Relaxed structures from a DFT study of the reaction PH3(g) → PH2* + H* (dissociative adsorption) at the two atoms of one dimer (bare Si and bare Si) on clean Si(001)-2×1, with one Ga atom just under the site

They can include metastable forms and reference structures, such as a clean host or a free molecule. Learned potentials proposed many of the starting structures, and made any amorphous part.

A slab (GaH35PSi111, net moment 1 μB), relaxed in r2SCAN+rVV10 with the first 64 atoms held:
148
Lattice="15.3748 0 0 0 15.3748 0 0 0 25" pbc="T T F"
H 1.922 0.789 6
H 5.766 0.789 6
H 9.609 0.789 6
H 13.453 0.789 6
H 1.922 3.055 6
H 5.766 3.055 6
H 9.609 3.055 6
H 13.453 3.055 6
H 1.922 4.633 6
H 5.766 4.633 6
H 9.609 4.633 6
H 13.453 4.633 6
H 1.922 6.899 6
H 5.766 6.899 6
H 9.609 6.899 6
H 13.453 6.899 6
H 1.922 8.476 6
H 5.766 8.476 6
H 9.609 8.476 6
H 13.453 8.476 6
H 1.922 10.742 6
H 5.766 10.742 6
H 9.609 10.742 6
H 13.453 10.742 6
H 1.922 12.32 6
H 5.766 12.32 6
H 9.609 12.32 6
H 13.453 12.32 6
H 1.922 14.586 6
H 5.766 14.586 6
H 9.609 14.586 6
H 13.453 14.586 6
Si 1.922 1.922 6.968
Si 5.766 1.922 6.968
Si 9.609 1.922 6.968
Si 13.453 1.922 6.968
Si 1.922 5.766 6.968
Si 5.766 5.766 6.968
Si 9.609 5.766 6.968
Si 13.453 5.766 6.968
Si 1.922 9.609 6.968
Si 5.766 9.609 6.968
Si 9.609 9.609 6.968
Si 13.453 9.609 6.968
Si 1.922 13.453 6.968
Si 5.766 13.453 6.968
Si 9.609 13.453 6.968
Si 13.453 13.453 6.968
Si 0 1.922 8.327
Si 3.844 1.922 8.327
Si 7.687 1.922 8.327
Si 11.531 1.922 8.327
Si 0 5.766 8.327
Si 3.844 5.766 8.327
Si 7.687 5.766 8.327
Si 11.531 5.766 8.327
Si 0 9.609 8.327
Si 3.844 9.609 8.327
Si 7.687 9.609 8.327
Si 11.531 9.609 8.327
Si 0 13.453 8.327
Si 3.844 13.453 8.327
Si 7.687 13.453 8.327
Si 11.531 13.453 8.327
Si 7.668 0.002 9.682
Si 11.592 -0.001 9.68
Si 3.86 3.84 9.681
Si 7.634 3.848 9.698
Si 11.534 3.848 9.694
Si 15.305 3.843 9.678
Si 3.903 7.692 9.677
Si 7.668 7.68 9.697
Si 11.575 7.683 9.692
Si 15.355 7.69 9.681
Si 3.871 11.529 9.687
Si 7.626 11.531 9.68
Si 11.553 11.536 9.679
Si 15.32 11.532 9.675
Si 3.908 15.371 9.679
Si 15.366 15.372 9.678
Si 9.634 0.003 10.94
Si 1.886 3.838 10.931
Si 1.948 7.689 10.937
Si 1.898 11.526 10.935
Si 9.584 11.541 10.93
Si 1.957 15.371 10.94
Si 9.581 3.889 10.987
Si 9.629 7.671 10.979
Si 5.73 3.85 11.14
Si 13.421 3.849 11.138
Si 5.776 7.688 11.138
Si 13.478 7.692 11.131
Si 13.437 11.535 11.123
Si 5.791 15.358 11.137
Si 13.491 15.368 11.124
Si 5.747 11.518 11.15
Si 9.62 9.622 12.242
Si 1.926 1.92 12.264
Si 9.64 1.937 12.26
Si 1.885 5.761 12.252
Si 1.933 9.61 12.269
Si 1.931 13.446 12.263
Si 9.615 13.463 12.264
Si 9.602 5.774 12.391
Si 5.746 1.91 12.53
Si 13.48 1.91 12.522
Si 5.688 5.772 12.534
Si 13.466 5.777 12.547
Si 13.465 9.621 12.527
Si 13.463 13.451 12.534
Si 5.801 9.599 12.567
Si 5.783 13.44 12.557
Si 11.425 9.546 13.735
Si 3.735 1.811 13.807
Si 11.47 1.788 13.771
Si 7.785 1.87 13.758
Si 0.112 2.026 13.797
Si 0.098 5.655 13.799
Si 3.684 5.876 13.774
Si 11.487 5.93 13.843
Si 3.754 9.498 13.807
Si 0.106 9.717 13.791
Si 7.852 9.715 13.806
Si 0.111 13.344 13.792
Si 7.806 13.274 13.827
Si 3.745 13.549 13.802
Si 11.422 13.544 13.755
Ga 7.596 5.769 13.954
Si 2.837 3.842 14.529
Si 0.985 7.687 14.526
Si 2.864 11.521 14.548
Si 8.741 15.267 14.512
Si 0.998 15.372 14.527
Si 10.771 3.846 14.581
Si 8.721 7.711 14.612
Si 8.499 3.793 14.848
Si 10.683 11.54 14.757
Si 10.976 7.773 15.247
Si 10.96 15.352 15.241
Si 0.615 3.84 15.262
Si 3.203 7.68 15.254
Si 0.624 11.529 15.258
Si 8.326 11.498 15.328
Si 3.218 15.365 15.26
H 13.194 11.514 16.676
P 11.783 11.529 16.767
H 11.521 10.437 17.614
H 11.546 12.632 17.608

A slab (GaH35PSi111, net moment 1 μB), relaxed in r2SCAN+rVV10 with the first 64 atoms held:
148
Lattice="15.3748 0 0 0 15.3748 0 0 0 25" pbc="T T F"
H 1.922 0.789 6
H 5.766 0.789 6
H 9.609 0.789 6
H 13.453 0.789 6
H 1.922 3.055 6
H 5.766 3.055 6
H 9.609 3.055 6
H 13.453 3.055 6
H 1.922 4.633 6
H 5.766 4.633 6
H 9.609 4.633 6
H 13.453 4.633 6
H 1.922 6.899 6
H 5.766 6.899 6
H 9.609 6.899 6
H 13.453 6.899 6
H 1.922 8.476 6
H 5.766 8.476 6
H 9.609 8.476 6
H 13.453 8.476 6
H 1.922 10.742 6
H 5.766 10.742 6
H 9.609 10.742 6
H 13.453 10.742 6
H 1.922 12.32 6
H 5.766 12.32 6
H 9.609 12.32 6
H 13.453 12.32 6
H 1.922 14.586 6
H 5.766 14.586 6
H 9.609 14.586 6
H 13.453 14.586 6
Si 1.922 1.922 6.968
Si 5.766 1.922 6.968
Si 9.609 1.922 6.968
Si 13.453 1.922 6.968
Si 1.922 5.766 6.968
Si 5.766 5.766 6.968
Si 9.609 5.766 6.968
Si 13.453 5.766 6.968
Si 1.922 9.609 6.968
Si 5.766 9.609 6.968
Si 9.609 9.609 6.968
Si 13.453 9.609 6.968
Si 1.922 13.453 6.968
Si 5.766 13.453 6.968
Si 9.609 13.453 6.968
Si 13.453 13.453 6.968
Si 0 1.922 8.327
Si 3.844 1.922 8.327
Si 7.687 1.922 8.327
Si 11.531 1.922 8.327
Si 0 5.766 8.327
Si 3.844 5.766 8.327
Si 7.687 5.766 8.327
Si 11.531 5.766 8.327
Si 0 9.609 8.327
Si 3.844 9.609 8.327
Si 7.687 9.609 8.327
Si 11.531 9.609 8.327
Si 0 13.453 8.327
Si 3.844 13.453 8.327
Si 7.687 13.453 8.327
Si 11.531 13.453 8.327
Si 3.906 -0.001 9.674
Si 7.673 -0.002 9.679
Si 11.599 -0.001 9.678
Si 3.863 3.843 9.682
Si 7.645 3.848 9.698
Si 11.558 3.844 9.683
Si 15.31 3.844 9.681
Si 3.89 7.695 9.67
Si 7.662 7.683 9.694
Si 11.557 7.675 9.709
Si 15.343 7.691 9.68
Si 3.869 11.531 9.689
Si 7.633 11.53 9.685
Si 11.555 11.534 9.682
Si 15.318 11.532 9.679
Si 15.364 15.373 9.679
Si 1.891 3.842 10.936
Si 1.938 7.691 10.93
Si 1.897 11.53 10.941
Si 9.592 11.512 10.942
Si 9.643 15.35 10.933
Si 1.957 15.373 10.937
Si 9.611 3.843 10.964
Si 9.597 7.631 11.007
Si 5.739 3.865 11.134
Si 13.431 3.855 11.147
Si 5.763 7.707 11.12
Si 13.47 7.695 11.138
Si 5.748 11.533 11.149
Si 13.434 11.535 11.134
Si 5.79 15.373 11.124
Si 13.491 15.373 11.131
Si 9.678 1.9 12.244
Si 1.931 1.92 12.263
Si 1.886 5.769 12.253
Si 1.926 9.606 12.267
Si 9.618 9.6 12.265
Si 9.621 13.437 12.269
Si 1.93 13.453 12.265
Si 9.634 5.681 12.394
Si 5.747 1.925 12.513
Si 13.478 1.916 12.532
Si 5.685 5.799 12.514
Si 13.453 9.621 12.541
Si 5.772 13.466 12.548
Si 13.463 13.455 12.542
Si 13.454 5.786 12.554
Si 5.788 9.612 12.559
Si 7.792 1.943 13.724
Si 3.742 1.821 13.802
Si 11.465 1.819 13.779
Si 0.117 2.029 13.796
Si 0.096 5.669 13.799
Si 3.691 5.895 13.771
Si 11.471 5.914 13.844
Si 3.748 9.507 13.796
Si 11.438 9.507 13.804
Si 0.106 9.718 13.799
Si 7.843 9.757 13.784
Si 0.114 13.35 13.8
Si 7.799 13.377 13.806
Si 3.745 13.568 13.803
Si 11.441 13.554 13.799
Ga 7.608 5.928 13.901
Si 1 0.003 14.536
Si 2.85 3.856 14.518
Si 0.987 7.694 14.546
Si 2.86 11.537 14.528
Si 10.544 11.534 14.521
Si 8.774 15.366 14.507
Si 8.615 3.941 14.585
Si 10.911 3.849 14.795
Si 8.66 7.832 14.86
Si 0.632 3.848 15.247
Si 8.32 11.569 15.246
Si 3.224 0.006 15.264
Si 10.977 0.007 15.252
Si 3.221 7.695 15.262
Si 11.023 7.737 15.337
Si 0.638 11.534 15.254
P 7.658 7.995 16.904
H 6.249 8.062 16.872
H 7.988 9.106 17.704
H 7.879 6.924 17.791

A slab (GaH35PSi111, net moment 1 μB), relaxed in r2SCAN+rVV10 with the first 64 atoms held:
148
Lattice="15.3748 0 0 0 15.3748 0 0 0 25" pbc="T T F"
H 1.922 0.789 6
H 5.766 0.789 6
H 9.609 0.789 6
H 13.453 0.789 6
H 1.922 3.055 6
H 5.766 3.055 6
H 9.609 3.055 6
H 13.453 3.055 6
H 1.922 4.633 6
H 5.766 4.633 6
H 9.609 4.633 6
H 13.453 4.633 6
H 1.922 6.899 6
H 5.766 6.899 6
H 9.609 6.899 6
H 13.453 6.899 6
H 1.922 8.476 6
H 5.766 8.476 6
H 9.609 8.476 6
H 13.453 8.476 6
H 1.922 10.742 6
H 5.766 10.742 6
H 9.609 10.742 6
H 13.453 10.742 6
H 1.922 12.32 6
H 5.766 12.32 6
H 9.609 12.32 6
H 13.453 12.32 6
H 1.922 14.586 6
H 5.766 14.586 6
H 9.609 14.586 6
H 13.453 14.586 6
Si 1.922 1.922 6.968
Si 5.766 1.922 6.968
Si 9.609 1.922 6.968
Si 13.453 1.922 6.968
Si 1.922 5.766 6.968
Si 5.766 5.766 6.968
Si 9.609 5.766 6.968
Si 13.453 5.766 6.968
Si 1.922 9.609 6.968
Si 5.766 9.609 6.968
Si 9.609 9.609 6.968
Si 13.453 9.609 6.968
Si 1.922 13.453 6.968
Si 5.766 13.453 6.968
Si 9.609 13.453 6.968
Si 13.453 13.453 6.968
Si 0 1.922 8.327
Si 3.844 1.922 8.327
Si 7.687 1.922 8.327
Si 11.531 1.922 8.327
Si 0 5.766 8.327
Si 3.844 5.766 8.327
Si 7.687 5.766 8.327
Si 11.531 5.766 8.327
Si 0 9.609 8.327
Si 3.844 9.609 8.327
Si 7.687 9.609 8.327
Si 11.531 9.609 8.327
Si 0 13.453 8.327
Si 3.844 13.453 8.327
Si 7.687 13.453 8.327
Si 11.531 13.453 8.327
Si 7.667 0.001 9.686
Si 11.597 0 9.68
Si 3.857 3.837 9.679
Si 7.624 3.849 9.696
Si 11.531 3.85 9.695
Si 15.312 3.844 9.679
Si 3.903 7.69 9.673
Si 7.669 7.681 9.7
Si 11.586 7.683 9.686
Si 15.36 7.689 9.679
Si 3.87 11.531 9.686
Si 7.624 11.531 9.685
Si 11.556 11.537 9.681
Si 15.327 11.532 9.679
Si 3.902 15.371 9.679
Si 15.366 15.372 9.677
Si 9.641 0.012 10.939
Si 1.893 3.838 10.938
Si 1.952 7.689 10.934
Si 1.906 11.527 10.944
Si 9.586 11.551 10.934
Si 1.951 15.371 10.944
Si 9.569 3.905 10.983
Si 9.643 7.683 10.967
Si 5.721 3.847 11.141
Si 13.423 3.846 11.132
Si 5.774 7.68 11.137
Si 13.482 7.692 11.127
Si 13.438 11.536 11.126
Si 5.785 15.357 11.137
Si 13.493 15.365 11.125
Si 5.742 11.511 11.153
Si 1.892 5.76 12.244
Si 9.622 9.631 12.247
Si 1.92 1.918 12.268
Si 9.629 1.952 12.255
Si 1.937 9.609 12.262
Si 1.925 13.45 12.268
Si 9.613 13.471 12.279
Si 9.595 5.798 12.385
Si 5.731 1.907 12.531
Si 13.482 1.91 12.518
Si 5.667 5.766 12.537
Si 13.473 5.773 12.536
Si 13.475 9.619 12.525
Si 13.468 13.451 12.541
Si 5.77 9.585 12.566
Si 5.76 13.437 12.555
Si 7.776 1.857 13.748
Si 3.722 1.812 13.815
Si 11.468 1.798 13.761
Si 0.107 2.024 13.803
Si 0.12 5.672 13.756
Si 3.668 5.893 13.79
Si 11.492 5.925 13.825
Si 3.733 9.471 13.821
Si 11.455 9.532 13.767
Si 0.135 9.7 13.752
Si 7.835 9.659 13.782
Si 0.111 13.339 13.806
Si 7.78 13.27 13.826
Si 3.731 13.548 13.809
Si 11.446 13.564 13.799
Ga 7.58 5.715 13.955
Si 2.829 3.853 14.517
Si 2.855 11.506 14.524
Si 10.549 11.539 14.521
Si 8.725 15.256 14.518
Si 0.991 15.37 14.541
Si 10.744 3.849 14.551
Si 8.702 7.655 14.622
Si 0.852 7.685 14.756
Si 8.471 3.752 14.91
Si 0.606 3.859 15.232
Si 0.631 11.505 15.234
Si 10.945 0.003 15.26
Si 3.207 7.675 15.326
Si 10.971 7.749 15.262
Si 8.331 11.465 15.26
Si 3.212 15.366 15.267
H 13.713 7.644 16.664
P 15.123 7.713 16.761
H 15.315 8.866 17.544
H 0.055 6.677 17.661
